Relaxed structures: P4/nmm BiOI(001) on Fm-3m AgBr(100)

1 cell of BiOI(001) on 1 of AgBr(100), with [010] along [011]; the film is strained by +1.6% and +1.6% in the plane and +1.1% along its normal. The learned potential PET-MAD placed the film on the substrate, for up to three pairs of terminations. DFT then relaxed up to 6 Å on each side of the interface, with the rest of the substrate held and the rest of the film rigid, and the same atoms of each slab alone.

The interface (8 Ag, 4 Bi, 8 Br, 4 I and 4 O atoms), relaxed in r2SCAN+rVV10:
28
Lattice="4.0586 0 0 0 4.0586 0 0 0 51.84" pbc="T T F"
Br 4.055 0.018 6.612
Ag 2.028 2.046 6.91
Ag 0.006 0.01 9.47
Br 2.035 2.041 9.684
Br 0 0 12.502
Ag 2.029 2.029 12.502
Ag 0 0 15.372
Br 2.029 2.029 15.372
Br 0 0 18.242
Ag 2.029 2.029 18.242
Ag 0 0 21.112
Br 2.029 2.029 21.112
Ag 2.034 2.017 24.027
Br 0.005 4.046 23.96
Ag 0.013 4.029 26.795
Br 2.043 2.002 26.885
I 0.031 4.034 29.856
Bi 2.066 2.003 31.667
O 0.034 2.003 32.854
O 2.064 4.032 32.854
Bi 0.034 4.032 34.046
I 2.064 2.003 35.874
I 0.035 4.034 39.157
Bi 2.063 2.005 40.989
O 0.035 2.004 42.184
O 2.065 4.032 42.181
Bi 0.028 4.031 43.374
I 2.069 2.007 45.206

The strained slab of P4/nmm BiOI(001) alone (4 Bi, 4 I and 4 O atoms), relaxed in r2SCAN+rVV10:
12
Lattice="4.0586 0 0 0 4.0586 0 0 0 28.8" pbc="T T F"
I 0.043 4.039 6.711
Bi 2.062 2.006 8.545
O 0.041 2.002 9.736
O 2.069 4.031 9.736
Bi 0.039 4.034 10.928
I 2.069 2.005 12.756
I 0.04 4.036 16.039
Bi 2.068 2.006 17.872
O 0.04 2.006 19.067
O 2.07 4.034 19.064
Bi 0.033 4.032 20.256
I 2.074 2.008 22.089
